Relaxed surfaces of SiO2 (Cm)

Miller indices refer to the conventional cell with roughly a = 10.3 Å, b = 15.0 Å, c = 8.9 Å, beta = 105.4°. A slab's termination, or an adsorbate's site, needn't be the most stable one. Unless it was free, the lattice is the bulk crystal's, which may come from another functional.

A (20-1) slab (96 O and 48 Si atoms), relaxed in r2SCAN with the first 40 atoms held:
144
Lattice="11.778 0 0 -4.2424 23.1709 0 0 0 23.6372" pbc="T T F"
O 1.812 1.119 6.281
O -0.31 12.705 6.281
O 10.114 4.641 6.826
O 7.992 16.225 6.828
O 7.441 11.328 7.237
O 5.322 22.912 7.234
Si 1.05 1.227 7.601
Si -1.072 12.812 7.601
O -0.108 2.45 7.753
O -2.23 14.035 7.755
Si 10.409 3.393 7.907
O -0.285 6.747 7.884
O 3.003 10.662 7.859
Si 8.288 14.979 7.91
O -2.406 18.332 7.884
O 0.881 22.247 7.859
O 9.081 2.425 7.981
Si 10.212 5.753 8.041
O 6.959 14.011 7.987
Si 8.091 17.338 8.041
Si 5.726 0.5 8.111
Si 3.606 12.086 8.113
O 7.251 0.661 8.236
Si 8.901 0.855 8.241
O -1.834 11.431 8.194
O 5.13 12.247 8.241
Si 6.78 12.441 8.246
O -3.955 23.017 8.194
O 8.939 6.713 8.336
O 6.818 18.299 8.336
O 4.769 1.685 8.354
O 2.647 13.27 8.355
O 1.777 8.357 8.451
Si 8.494 10.874 8.477
O -0.344 19.942 8.451
Si 6.373 22.459 8.475
O 10.445 4.529 9.143
O 8.325 16.115 9.144
O 9.701 0.241 9.529
O 7.581 11.825 9.532
O 8.473 9.296 8.651
O 6.352 20.881 8.652
O 2.059 1.515 8.925
Si 0.86 7.111 8.94
O -0.063 13.099 8.925
Si -1.261 18.697 8.941
O 3.462 3.768 9.043
Si 2.877 9.406 8.961
O 1.339 15.354 9.043
Si 0.756 20.992 8.961
O 4.334 8.737 9.129
O 2.213 20.322 9.128
O 1.823 5.848 9.188
Si 8.211 7.833 9.214
O -0.3 17.433 9.193
Si 6.09 19.418 9.214
Si 3.438 2.177 9.27
O 6.64 7.505 9.271
Si 1.316 13.762 9.27
O 4.519 19.089 9.274
O 4.424 6.139 9.464
O 2.303 17.724 9.461
Si 3.169 5.167 9.747
Si 1.047 16.752 9.747
Si 5.15 7.52 9.829
Si 3.028 19.105 9.828
O 0.124 7.565 10.309
O -1.999 19.153 10.308
O 2.516 10.078 10.393
O 0.395 21.662 10.393
O 8.825 7.848 10.699
O 6.707 19.431 10.698
O 3.872 1.785 10.775
O 1.75 13.37 10.775
O 3.012 4.929 11.34
O 0.894 16.515 11.341
O 5.186 7.663 11.457
O 3.06 19.247 11.456
O 7.428 1.298 11.932
Si 0.286 7.671 11.905
O 5.307 12.886 11.931
Si -1.835 19.257 11.905
Si 2.287 9.987 12.012
Si 0.166 21.572 12.013
Si 9.142 7.314 12.143
Si 7.022 18.898 12.143
O 8.768 5.739 12.236
O 6.647 17.324 12.237
O 0 3.166 12.342
O 1.011 9.046 12.3
O -2.123 14.751 12.343
O -1.11 20.631 12.301
Si 3.828 1.454 12.353
O 1.069 6.384 12.433
Si 1.706 13.04 12.352
O -1.051 17.968 12.428
O -1.159 7.662 12.614
O 1.976 11.451 12.569
O -3.279 19.246 12.614
O -0.145 23.037 12.568
Si 2.423 5.567 12.701
Si 0.302 17.152 12.701
O 3.548 9.267 12.76
O 1.426 20.852 12.761
Si 4.41 7.916 12.855
Si 2.287 19.5 12.855
O 2.395 1.871 12.999
O 7.122 3.781 12.978
O 0.273 13.456 12.998
O 5 15.367 12.981
O 5.051 2.243 13.058
Si 6.674 2.2 13.068
O 2.929 13.83 13.057
Si 4.551 13.785 13.068
Si 8.386 0.554 13.177
O 9.826 1.421 13.205
O 8.138 8.078 13.215
O 6.367 10.607 13.23
Si 6.264 12.139 13.176
O 7.704 13.006 13.206
O 6.015 19.663 13.212
O 4.248 22.193 13.234
O 3.5 6.641 13.263
O 1.376 18.226 13.266
Si 1.264 2.964 13.404
Si 8.328 4.721 13.424
Si -0.858 14.549 13.404
Si 6.206 16.306 13.425
Si 10.673 2.723 13.524
Si 8.551 14.307 13.524
O 2.078 4.352 13.702
O -0.044 15.937 13.702
O 9.64 3.957 13.957
Si 7.042 7.253 13.965
O 5.578 7.787 14.046
O 7.518 15.542 13.958
Si 4.921 18.839 13.965
O 3.457 19.371 14.045
O 7.415 1.437 14.299
O 5.291 13.021 14.298
O 7.535 5.833 14.478
O 5.415 17.419 14.478
O 0.181 2.545 14.589
O -1.941 14.129 14.589

A (11-2) slab (72 O and 36 Si atoms), relaxed in r2SCAN with the first 40 atoms held:
108
Lattice="9.1706 0 0 1.3413 17.4551 0 0 0 26.233" pbc="T T F"
O 4.778 1.58 10.919
Si 5.081 12.863 11.087
O 7.966 4.338 11.228
O 2.822 9.963 11.156
O 4.876 14.447 11.197
O 6.596 12.493 11.503
Si 3.975 15.68 11.711
Si 7.623 11.332 11.953
O 4.961 16.916 11.983
O 4.043 12.116 12.079
Si 4.091 0.975 12.232
O 6.025 8.034 12.247
Si 3.322 10.726 12.487
O 2.83 1.908 12.603
O 8.934 12.003 12.58
Si 8.228 3.757 12.696
O 0.566 3.19 12.757
O 7.18 2.562 12.993
O 3.19 15.276 13.046
O 6.923 10.382 13.061
O 4.356 9.791 13.299
Si 5.856 9.2 13.351
O 2.068 11.038 13.434
O 5.143 0.968 13.454
Si 1.588 2.233 13.559
O 8.039 4.929 13.791
Si 10.019 12.04 13.771
O 1.382 13.549 13.889
O 0.846 0.854 13.96
Si 6.463 1.615 14.091
Si 2.334 14.772 14.302
O 7.471 0.435 14.535
O 6.116 8.6 14.814
O 1.394 15.965 14.844
O 2.103 2.981 14.894
Si 8.992 0.092 14.953
O 9.351 11.566 15.146
Si 8.313 5.394 15.314
O 6.054 2.493 15.382
O 8.108 6.978 15.424
O 9.141 4.295 6.909
O 4.654 11.871 6.92
O 8.511 1.542 7.029
Si 8.358 5.641 7.396
O 1.831 2.556 7.514
Si 0.239 2.835 7.55
O 9.594 6.786 7.726
O 3.584 17.367 8.075
Si 4.961 11.32 8.332
Si 2.648 1.485 8.429
O 4.184 1.943 8.415
O 8.728 9.264 8.442
Si 0.646 8.15 8.454
O 6.492 10.671 8.513
Si 8.11 1.206 8.614
O 4 10.02 8.764
O 7.715 5.397 8.855
O 6.567 1.076 9.007
O 8.782 2.659 9.076
O 1.984 8.415 9.182
O 10.267 17.396 9.206
Si 7.414 9.721 9.359
Si 5.37 2.046 9.516
Si 2.697 17.29 9.486
O 5.934 3.558 9.612
O 4.811 12.359 9.592
O 6.756 8.292 9.746
O 1.975 1.312 9.937
Si 3.318 9.13 9.869
Si 6.896 4.752 10.103
O 4.216 7.877 10.334
O 2.943 16.096 10.518
O 5.947 5.941 10.658
O 8.035 10.415 10.677
Si 5.736 7.522 10.751
O 3.352 14.257 15.433
O 0.689 5.08 15.656
Si 7.219 8.2 15.935
O 4.315 10.992 16
O 4.696 6.062 16.098
Si 1.571 3.821 16.186
O 7.366 4.59 16.326
O 8.173 9.478 16.254
Si 8.345 11.069 16.311
O 6.93 11.823 16.358
O 9.189 0.546 16.472
Si 6.57 3.225 16.727
Si 5.416 11.851 16.93
O 2.793 4.428 17.037
Si 3.565 14.251 17.051
O 0.718 2.923 17.175
O 3.902 8.481 17.192
O 4.926 13.324 17.234
Si 4.263 4.955 17.287
Si 4.896 7.198 17.27
O 6.399 7.807 17.275
Si 3.957 10.061 17.317
O 5.259 3.728 17.526
O 2.26 13.161 17.501
O 7.45 2.22 17.59
Si 1.596 11.784 17.642
Si 8.992 1.645 17.66
O 9.21 11.518 17.657
O 2.446 10.473 17.846
O 3.494 15.551 17.865
O 5.157 10.775 18.188
O 4.453 6.146 18.444
O 0.17 1.112 19.106

A (21-1) slab (120 O and 60 Si atoms), relaxed in r2SCAN with the first 61 atoms held:
180
Lattice="17.5255 0 0 -7.6625 16.392 0 0 0 25.3834" pbc="T T F"
O 1.708 12.313 10.631
O -4.691 13.33 10.552
Si 11.544 12.368 10.683
Si 2.205 13.799 10.962
Si 4.831 2.624 11.235
Si 1.164 10.897 11.175
O -0.446 10.93 11.279
O 3.296 3.068 11.445
O -2.987 10.351 11.411
O 11.973 10.979 11.386
Si -4.49 9.765 11.45
O 5.494 15.341 11.458
O 8.275 0.839 11.571
O 1.789 5.203 11.645
O -0.784 5.795 11.613
Si 0.709 6.402 11.585
O 10.435 13.094 11.582
Si 8.886 13.516 11.736
Si 12.583 5.257 11.785
O 14.195 5.258 11.761
Si 11.532 2.375 12.078
Si 2.206 3.812 12.352
O 12.047 3.86 12.388
O 12.666 1.316 12.525
O 0.906 2.869 12.501
Si -1.939 5.164 12.546
O 8.837 14.932 12.489
O 5.539 2.384 12.65
O 1.75 10.599 12.634
O 8.097 12.394 12.584
O 2.48 13.932 12.551
O 12.03 6.437 12.721
O 0.923 7.389 12.848
O 12.843 8.95 12.816
Si 5.367 16.167 12.843
O 10.175 2.1 12.908
O -1.596 3.621 12.873
Si 8.886 1.138 13.038
O 16.575 1.083 12.987
Si -0.454 2.569 13.317
Si 8.368 16.059 13.53
Si 12.036 7.786 13.59
O 6.758 16.092 13.634
O 1.652 16.141 13.742
O 2.836 4.112 13.813
O 10.501 8.231 13.801
Si 2.715 14.928 13.806
O 4.217 15.513 13.767
O 7.776 1.864 13.937
O -2.046 6.001 13.926
Si 7.914 11.565 13.941
O 8.994 10.365 14
O 6.42 10.957 13.968
Si 6.228 2.286 14.092
Si 2.262 10.419 14.141
O 3.874 10.42 14.116
Si 1.211 7.538 14.433
O 1.725 9.023 14.743
Si 9.411 8.975 14.707
O 6.179 3.702 14.844
O 8.11 8.031 14.856
O 12.155 3.523 5.748
O -2.628 10.494 6.925
O -5.215 11.617 6.894
Si 11.547 3.359 7.119
O 5.137 7.852 7.245
O 6.94 10.055 7.379
Si -3.677 11.626 7.362
O 9.562 10.761 7.506
O 7.775 12.777 7.612
O 4.911 0.57 7.701
O 11.327 1.978 7.889
Si 11.118 10.976 7.926
Si 8.001 11.161 7.929
O 11.031 4.571 8.036
Si 6.278 8.73 8.087
Si -1.857 9.433 8.144
O -0.318 8.786 8.247
O 11.917 9.591 8.17
O -3.119 8.388 8.258
O -3.358 12.84 8.297
O 11.99 7.031 8.362
O 6.95 5.273 8.501
O 7.608 7.886 8.517
O 2.577 8.035 8.492
Si 4.2 7.706 8.632
Si 12.813 8.358 8.739
Si 11.07 5.841 9.024
Si 5.351 0.26 9.127
Si 11.096 1.121 9.246
Si 7.888 6.437 9.218
Si 1.125 8.454 9.196
O -1.884 10.623 9.194
O 11.046 11.968 9.188
Si 7.324 13.067 9.191
O 5.96 13.935 9.237
O 4.528 16.297 9.234
O 9.598 0.555 9.294
O 9.514 6.26 9.299
O 5.168 8.892 9.331
O 6.986 0.041 9.395
O 4.523 6.263 9.356
O 7.532 11.428 9.507
O -2.938 15.168 9.71
Si 5.857 5.352 9.777
Si -3.288 13.659 9.806
Si 4.91 14.92 10.006
O 1.488 9.776 10.053
O 0.768 7.245 10.195
O 8.306 13.775 10.25
O 3.579 14.036 10.167
Si 0.682 16.384 10.183
O 4.944 1.318 10.348
O 11.901 5.436 10.337
O 12.847 8.628 10.32
O 11.324 2.145 10.484
O 5.494 3.97 10.487
O 1.068 14.839 10.539
O 6.979 6.308 10.6
O -2.165 12.794 10.604
Si -1.87 11.227 10.686
Si 5.321 10.049 14.648
O 5.574 8.487 14.682
O -3.613 15.047 14.785
O 5.569 0.982 14.924
O -0.258 2.802 14.915
O 2.352 6.499 14.86
O 9.12 15.803 14.923
O 12.645 7.449 15.054
O 8.023 12.689 15.091
Si 2.751 4.952 15.204
O -0.16 7.331 15.241
O 1.859 11.587 15.176
O 2.636 14.108 15.204
Si -1.494 6.441 15.383
O 6.373 6.108 15.534
Si 6.682 7.622 15.541
Si -2.475 15.978 15.614
O -4.279 9.846 15.847
O 4.117 4.881 15.977
O -1.819 12.391 16.003
O -1.156 15.028 16.014
Si -0.017 3.842 16.141
O 1.49 4.385 16.079
Si 5.77 4.648 16.147
O -2.567 7.418 16.126
Si 2.224 12.85 16.104
O -6.129 15.057 16.134
O -1.101 5.066 16.154
Si 13.546 8.219 16.152
O 9.948 9.412 16.16
O 5.648 10.59 16.235
Si -4.503 14.885 16.18
Si 9.84 15.512 16.323
Si 8.134 13.015 16.665
Si -0.852 13.568 16.713
O 0.784 13.234 16.833
O -4.229 13.421 16.844
O -3.553 16.039 16.902
O 3.714 12.41 16.976
O 8.808 14.433 17.006
O 6.524 8.298 17.077
O 0 0.455 17.218
O 9.28 11.975 17.164
O 6.548 12.866 17.203
Si 5.238 11.872 17.278
Si -2.928 12.531 17.259
Si -4.712 10.1 17.443
Si 9.727 10.443 17.376
O -0.254 3.019 17.518
O 6.26 4.265 17.539
O 13.09 8.483 17.735
Si 6.671 9.768 17.654
O 11.274 10.489 17.944
O -3.617 11.21 17.946
O 8.235 9.964 18.031
O -1.769 13.392 18.105
Si -0.456 1.607 18.236
O 5.676 10.782 18.502
O 16.525 1.376 19.623

A (011) slab (72 O and 36 Si atoms), relaxed in r2SCAN with the first 38 atoms held:
108
Lattice="10.4366 0 0 -2.3997 17.3605 0 0 0 26.7008" pbc="T T F"
O 7.191 15.663 11.226
O 1.428 4.244 11.726
O 6.945 4.406 11.953
Si 5.944 12.026 11.983
Si 2.847 12.104 12.129
O 4.417 12.45 12.311
O 6.917 13.26 12.287
O 6.072 8.205 12.372
O 2.555 8.313 12.523
O 1.973 13.388 12.523
Si 1.86 14.998 12.511
Si 7.078 14.832 12.605
O 9.431 3.939 12.662
O 6.373 10.772 12.904
Si 0.566 3.941 13.041
O 2.438 10.887 13.106
O 3.195 15.656 13.109
Si 7.9 4.019 13.179
O 0.584 15.413 13.383
O 5.802 15.37 13.407
Si 5.944 9.34 13.513
O -2.023 15.011 13.477
O 0.994 2.492 13.606
Si 2.847 9.427 13.655
O 7.45 2.586 13.772
O 4.417 9.407 14.046
Si 4.446 15.878 14.09
O 0.854 5.071 14.158
Si -0.773 15.742 14.167
O -0.972 17.342 14.156
O 7.774 5.145 14.329
O 6.945 0.095 14.411
O 9.431 0.942 14.37
Si 0.566 1.267 14.565
Si 7.9 1.347 14.702
O 6.917 8.973 14.731
O 1.973 9.111 14.961
O 4.246 15.053 15.461
O 1.469 1.187 7.695
O 6.601 10.876 7.91
O 1.779 11.047 8.121
O 3.851 2.526 8.438
O 9.64 2.595 8.682
Si 2.701 1.465 8.803
Si 4.146 4.096 8.805
Si 0.378 1.446 8.898
O 4.218 10.426 9.069
Si 5.825 10.545 9.234
O 3.354 0.097 9.34
Si 9.413 4.016 9.316
Si 2.641 10.644 9.37
O 10.083 0.149 9.484
O 7.957 4.479 9.544
O 2.815 4.676 9.509
O -0.922 15.478 9.55
O 0.185 4.953 9.559
O 1.556 2.062 9.872
O 5.393 4.168 9.851
O 6.263 9.072 9.877
O 2.163 9.198 10.041
Si 0.309 16.309 10.313
Si 1.601 5.166 10.429
O 6.566 6.526 10.407
O 6.094 11.621 10.445
Si -2.047 16.345 10.41
Si 6.653 4.95 10.483
O 4.187 7.527 10.627
O 2.542 11.715 10.611
O 1.688 6.716 10.711
Si 5.759 7.896 10.806
Si 2.665 8 10.942
O 1.533 15.546 11.003
O -0.826 16.997 11.325
O 1.849 13.613 15.585
Si 0.706 5.42 15.743
O -0.475 15.195 15.677
Si 8.05 5.507 15.894
O -0.818 5.918 16.031
O 1.674 6.694 16.044
O 0.859 1.657 16.085
O 7.75 1.772 16.231
Si 7.001 8.414 16.226
O 7.172 6.836 16.274
Si 1.913 8.237 16.306
O 3.8 10.884 16.271
Si 3.098 14.397 16.373
Si 0.735 14.499 16.469
O 1.163 4.194 16.63
O 7.61 4.316 16.835
O 8.356 9.09 16.896
O 0.588 8.833 17.119
O 5.768 8.989 17.087
O 1.989 15.392 17.103
O 3.212 8.485 17.231
Si 0.752 2.739 17.317
Si -0.702 9.678 17.293
Si 4.326 9.669 17.277
O 3.825 13.345 17.402
Si 8.013 2.829 17.462
Si 3.414 11.799 17.599
O 0.01 13.565 17.587
O 9.617 2.904 17.665
O -0.674 11.077 17.98
O 1.849 11.695 18.007
O 1.661 2.367 18.544
Si 0.413 12.288 18.5
O 4.235 10.716 18.564
O 7.202 2.486 18.764

A (11-1) slab (48 O and 24 Si atoms), relaxed in r2SCAN with the first 37 atoms held:
72
Lattice="9.1706 0 0 4.5732 10.8437 0 0 0 28.9693" pbc="T T F"
O 7.788 4.887 11.075
O 8.64 1.6 11.416
O 4.239 7.874 11.428
O 11.993 10.1 11.405
Si 3.049 0.829 11.606
O 4.361 1.691 11.922
Si 5.76 7.721 11.946
Si 7.92 0.479 12.334
Si 6.932 4.913 12.428
O 5.979 3.625 12.524
O 5.992 6.223 12.462
O 2.35 0.385 12.996
Si 5.446 2.189 13.004
O 6.666 1.135 13.085
O 6.025 8.75 13.162
O 13.527 10.778 13.446
O 7.966 4.949 13.664
Si 5.856 10.254 13.724
O 4.778 2.289 14.455
Si 8.228 4.987 15.243
O 6.116 10.272 15.305
O 9.736 4.488 15.52
O 8.039 6.492 15.795
Si 4.091 2.243 15.9
O 2.83 3.247 15.878
O 7.18 4.002 15.982
O 3.62 0.752 16.261
O 8.108 9.016 16.499
Si 7.207 10.352 16.492
Si 10.758 3.919 16.631
O 5.143 2.713 17.028
Si 8.313 7.514 17.016
Si 6.463 3.557 17.363
O 10.017 2.805 17.539
O 9.827 7.335 17.543
O 11.274 5.128 17.569
O 6.422 10.5 17.879
O 4.641 10.188 6.715
Si 4.939 10.233 8.221
O 6.475 9.757 8.686
O 9.367 0.843 8.989
O 8.746 8.49 9.114
O 3.985 9.224 9.155
O 9.548 5.929 9.45
Si 8.476 4.619 9.632
Si 9.81 7.452 9.578
O 9.501 3.379 9.707
Si 7.424 9.217 9.81
Si 9.673 1.839 10.181
O 11.145 7.933 10.192
Si 12.489 8.844 10.527
O 2.019 1.697 10.73
O 6.791 8.038 10.731
O 8.047 10.345 10.778
O 7.476 2.612 18.198
O 6.069 4.87 18.189
O 7.237 7.232 18.188
Si 10.845 6.435 18.446
O 12.169 7.296 18.717
Si 8.981 2.587 18.767
Si 5.197 10.484 18.857
Si 6.554 6.095 19.149
O 9.206 1.019 19.26
O 4.62 9.162 19.334
O 10.13 5.979 19.792
O 5.283 6.727 19.87
O 9.253 3.539 19.987
Si 3.985 7.69 19.96
O 7.603 5.545 20.211
Si 9.097 5.054 20.657
O 12.511 7.936 21.348
O 9.349 5.035 22.206

A (001) slab (48 O and 24 Si atoms), relaxed in r2SCAN with the first 36 atoms held:
72
Lattice="9.1706 0 0 -3.2319 8.5822 0 0 0 30.7965" pbc="T T F"
O 7.419 0.892 11.194
O -1.78 7.258 11.194
Si 3.049 1.691 12.563
Si 0.508 3.45 12.563
Si 7.92 0.9 12.729
O 2.022 2.923 12.743
Si -1.949 7.729 12.729
O 5.722 8.269 12.975
O 2.35 0.318 13.059
O -0.53 2.311 13.059
O 4.361 1.966 13.439
O 0.303 4.774 13.439
O 6.666 0.705 13.707
O -1.689 6.486 13.707
Si 5.446 1.411 14.494
Si -0.598 5.594 14.494
O 5.979 2.667 15.34
O 0.388 6.536 15.34
O 4.778 0.322 15.457
O -1.383 4.585 15.457
Si 6.932 3.528 16.301
Si 0.859 7.73 16.301
O 7.966 2.57 17.084
O -0.402 8.36 17.084
O 5.992 4.299 17.361
O 1.912 7.122 17.361
O 7.18 0.155 17.746
O -2.386 6.774 17.746
O 0.566 0.817 17.85
O 4.239 6.126 18.04
Si 8.228 1.341 18.076
Si -1.644 8.172 18.076
Si 5.76 5.622 18.234
Si 3.231 7.372 18.234
O 8.039 1.822 19.606
O -1.128 8.165 19.606
O 6.263 2.868 7.119
O 0.477 6.872 7.119
Si 5.67 1.792 7.995
Si -0.321 5.938 7.995
O 4.154 1.669 8.458
O 0.098 4.475 8.458
O 6.507 0.65 8.769
O -1.685 6.318 8.769
O 2.058 0.278 9.207
O -0.465 2.024 9.207
O 2.008 2.902 9.295
Si 2.931 1.595 9.492
Si 0.46 3.305 9.492
O 5.522 7.98 9.452
Si 7.86 0.73 9.648
Si -2.087 7.613 9.648
O 3.49 1.559 11.011
O 0.229 3.815 11.011
O 6.007 5.274 19.789
O 2.819 7.481 19.789
Si 8.344 1.446 21.15
Si -1.588 8.319 21.15
O 0.73 1.054 21.301
Si 5.795 5.754 21.318
Si 3.343 7.451 21.318
O 7.43 0.203 21.597
O 4.252 6.145 21.581
O -2.428 7.025 21.597
O 8.028 2.696 22.097
O -0.306 8.463 22.097
O 6.244 4.54 22.276
O 2.048 7.443 22.276
Si 4.339 0.056 22.804
Si -1.477 4.08 22.804
O 4.78 1.207 23.674
O -0.555 4.899 23.674

A (31-1) slab (96 O and 48 Si atoms), relaxed in r2SCAN with the first 66 atoms held:
144
Lattice="11.778 0 0 -3.956 17.0732 0 0 0 28.2692" pbc="T T F"
O -1.616 8.12 11.315
O 1.509 16.526 11.314
Si 9.17 4.355 11.352
O 9.135 2.771 11.65
O 1.304 10.713 11.598
O -1.097 16.683 11.742
Si 8.063 10.977 12.127
O 7.48 0.841 12.283
O 8.907 12.336 12.347
Si -1.42 13.045 12.342
Si 5.02 11.35 12.432
O 4.651 12.919 12.408
O 3.535 15.275 12.374
Si 2.612 16.594 12.471
O 10.077 0.536 12.642
Si 8.853 1.587 12.69
O 9.523 5.163 12.688
O 6.593 11.164 12.735
Si -1.746 8.717 12.813
O -3.439 16.217 12.751
O 8.798 9.755 12.882
Si 0.553 10.78 13.029
Si -1.857 16.025 12.992
O -0.353 12.113 13.112
O -1.505 14.454 13.101
O -0.377 9.473 13.216
Si 4.583 14.332 13.158
O 6.043 15.022 13.161
Si 6.876 16.388 13.38
O 4.207 10.595 13.59
O 9.77 7.517 13.842
O 1.876 16.643 13.91
Si 9.749 5.922 14.079
O 8.718 2.202 14.181
O 1.647 10.836 14.199
O -1.414 16.73 14.359
O -0.612 5.44 14.678
Si 3.093 10.342 14.717
O 4.085 14.107 14.68
O 3.058 8.758 15.015
O 7.004 16.701 14.963
O 8.56 5.597 15.106
Si 1.986 16.964 15.492
O 1.403 6.828 15.648
O 6.786 1.25 15.712
Si 8.236 1.959 15.707
O 1.413 4.189 15.738
Si 2.899 0.264 15.797
O 2.529 1.833 15.773
Si 0.491 5.508 15.836
O 3.999 6.523 16.007
O 4.472 0.078 16.1
O 6.218 5.131 16.116
Si 2.776 7.574 16.055
O 3.445 11.15 16.053
Si 3.955 14.704 16.178
O 2.721 15.742 16.247
Si 7.8 4.939 16.357
Si 6.253 16.767 16.394
O 9.304 1.027 16.476
Si 2.462 3.246 16.523
O 8.152 3.368 16.466
O 3.921 3.936 16.526
O 5.324 15.461 16.581
Si 4.755 5.302 16.744
O -1.871 16.582 16.954
O -0.598 16.116 6.635
O 7.347 10.507 7.964
Si -0.471 15.467 7.99
O -0.608 13.911 8.315
O 5.102 10.866 8.374
O 3.583 6.086 8.548
O -2.258 11.94 8.918
O 9.551 9.357 8.988
Si 8.496 10.654 9.045
O -1.028 7.023 9.075
O 5.656 3.64 9.251
O 0.382 11.666 9.275
Si -0.888 12.669 9.322
O -0.176 16.282 9.339
O 1.053 5.346 9.448
O 2.67 10.321 9.364
Si 4.302 10.15 9.547
Si -0.447 5.694 9.618
O 4.521 8.509 9.614
Si 2.685 5.337 9.69
Si 4.347 6.965 9.767
Si -1.162 8.535 9.801
O 0.338 9.104 9.79
O 3.042 3.793 9.963
Si 1.215 10.482 9.996
O 5.768 6.246 10.112
Si 4.489 3.108 10.314
O 10.406 4.634 10.287
Si 6.202 4.717 10.395
O 4.203 1.558 10.505
O 7.945 10.638 10.57
O 7.793 4.786 10.663
Si 0.103 17.026 10.733
O 3.179 6.389 10.848
O -0.965 13.301 10.814
O 4.646 10.676 11.037
O 5.253 3.956 11.535
O 3.629 13.519 17.191
O -0.246 5.556 17.294
O 7.635 12.3 17.268
O 2.65 8.163 17.549
Si 3.621 11.926 17.455
O 7.348 16.854 17.556
O 8.252 5.68 17.746
O 1.97 3.014 18.034
O -2.152 9.88 17.969
O 5.074 11.583 18.091
Si -3 16.301 18.069
O 4.927 5.61 18.294
O -3.133 14.704 18.281
O 2.45 11.523 18.442
Si 6.622 11.634 18.413
Si 8.428 13.138 18.477
O 7.028 10.087 18.773
O -1.902 12.467 18.786
Si 0.024 5.82 18.88
Si 8.91 6.515 18.875
O 0.799 7.188 19.109
Si 2.275 7.925 19.115
Si 8.487 9.515 19.101
Si -1.447 10.937 19.087
O 0.104 10.774 19.222
O 8.301 7.884 19.279
O -2.628 17.064 19.432
O 10.259 6.039 19.488
Si 1.952 3.567 19.56
O 0.651 4.567 19.636
O 7.244 12.672 19.55
Si 1.673 10.886 19.734
Si 4.316 5.653 19.823
O 3.32 6.959 19.837
O 3.29 4.354 19.917
O 2.162 9.328 19.852
O 9.331 10.282 20.272
O 1.691 2.313 20.537
O 5.504 5.67 20.842
Si 1.459 0.724 20.907
O 1.836 11.724 21.051

A (150) slab (96 O and 48 Si atoms), relaxed in r2SCAN with the first 60 atoms held:
144
Lattice="8.9256 0 0 -1.9108 26.2379 0 0 0 25.2413" pbc="T T F"
Si 1.183 17.112 10.515
Si 5.9 1.387 10.572
O 7.935 13.489 10.647
O 0.301 15.772 10.722
O 5.134 9.821 10.759
Si 4.116 16.163 10.797
Si 8.833 0.439 10.859
Si 5.724 8.336 10.899
O 7.433 1.221 11.05
O 5.017 0.154 11.137
O 5.315 2.764 11.143
O 4.546 7.273 11.111
O 3.706 11.96 11.091
O 1.593 13.508 11.149
O 4.012 14.569 11.056
Si 3.276 6.323 11.322
Si 0.196 14.291 11.361
Si 3.002 24.803 11.42
O 3.731 4.794 11.493
O 6.818 25.204 11.521
O 1.084 1.258 11.575
Si 3.124 13.348 11.637
Si 5.93 23.864 11.708
O 1.117 18.02 11.848
O 4.398 24.267 12.028
Si 4.321 3.477 12.194
O 6.718 8.32 12.169
O 4.463 16.921 12.178
O 1.815 24.527 12.457
O 3.143 2.473 12.603
O 2.487 6.825 12.638
Si 1.873 1.564 12.949
O -0.137 14.397 12.936
O 6.512 23.006 12.928
O -0.089 7.083 13.097
O 3.182 13.35 13.25
Si 7.302 7.484 13.405
O 5.129 3.86 13.536
Si 1.183 17.996 13.461
O 2.328 0.193 13.649
O 6.42 6.144 13.611
Si 1.31 6.535 13.686
Si 4.116 17.049 13.749
Si 1.008 24.946 13.789
O 1.206 4.941 13.945
O 2.716 17.83 13.939
O 0.9 2.331 13.98
O 7.712 3.88 14.038
O 0.301 16.764 14.026
O 0.599 19.374 14.032
O -0.17 23.883 14
Si -1.441 22.933 14.212
Si 6.316 4.663 14.25
Si 0.196 15.175 14.309
O 4.012 15.576 14.41
O -0.986 21.404 14.383
Si 0.318 3.719 14.526
O 5.293 17.868 14.464
Si 3.124 14.236 14.598
O 7.237 8.392 14.738
O 7.62 0.37 7.071
O 5.018 16.041 7.128
Si -0.419 23.416 7.251
O -0.852 25.079 7.303
O 2.022 6.148 7.361
O 7.891 9.506 7.617
O 3.183 25.221 7.613
O 1.318 10.881 7.861
O 1.2 23.421 7.94
O 7.025 22.911 8.024
Si 6.893 25.892 7.977
Si 4.427 26.148 8.001
O -1.249 19.71 8.226
O 4.117 22.898 8.246
O -0.841 12.23 8.327
Si 5.987 15.963 8.343
O 7.339 16.925 8.282
Si 2.532 10.037 8.403
Si -0.263 10.75 8.363
Si 2.71 23.824 8.414
Si 1.73 6.949 8.636
O 2.505 8.514 8.587
O 6.627 14.448 8.558
Si -0.837 18.289 8.556
O 3.824 10.858 8.739
O 5.572 24.967 8.703
Si 5.635 23.221 8.787
O 5.928 1.139 8.942
O 0.155 7.376 8.92
Si 8.037 8.566 9.004
O 0.343 0.447 9.281
Si 7.123 13.146 9.293
O 0.557 17.968 9.304
O 6.621 8.052 9.573
O 5.918 12.135 9.682
O -0.241 9.916 9.796
O 5.33 16.406 9.792
O 2.666 24.098 10.003
O 2.285 6.421 10.07
Si 4.709 11.208 10.099
O 2.711 16.718 10.217
O 5.87 22.961 10.354
O 1.607 14.655 14.913
O 1.67 7.371 15.017
Si -0.468 20.024 15.041
O 2.027 24.891 15.017
O -1.012 14.86 15.302
O 4.662 21.292 15.272
O 7.4 18.927 15.517
O 6.603 23.268 15.532
O 6.038 4.669 15.845
O 3.628 13.254 15.786
Si 6.097 17.998 15.857
O 0.356 4.16 16.117
Si 5.208 22.673 16.089
O 4.136 23.839 16.113
Si 7.503 8.252 16.316
O 1.81 22.683 16.334
Si 4.906 12.57 16.437
O 0.419 20.408 16.394
Si 2.564 24.249 16.418
O 7.659 6.567 16.475
O 6.319 16.533 16.463
Si 1.614 7.873 16.56
O 6.039 13.64 16.614
Si 1.763 21.178 16.629
O 0.131 8.705 16.701
O 4.78 11.027 16.663
Si 7.099 15.055 16.712
Si 4.609 20.469 16.712
O 3.06 8.653 16.836
O 5.208 18.993 16.827
O 6.104 8.802 16.949
Si -0.023 5.433 17.065
O 2.995 20.329 17.12
Si 6.374 5.468 17.239
O 1.211 6.444 17.371
Si 4.565 9.366 17.425
O 5.317 21.74 17.481
O 2.241 24.933 17.753
O 7.728 4.843 18.026
O 5.227 6.178 17.952
O -1.076 15.008 18.056
O 4.418 9.638 18.939
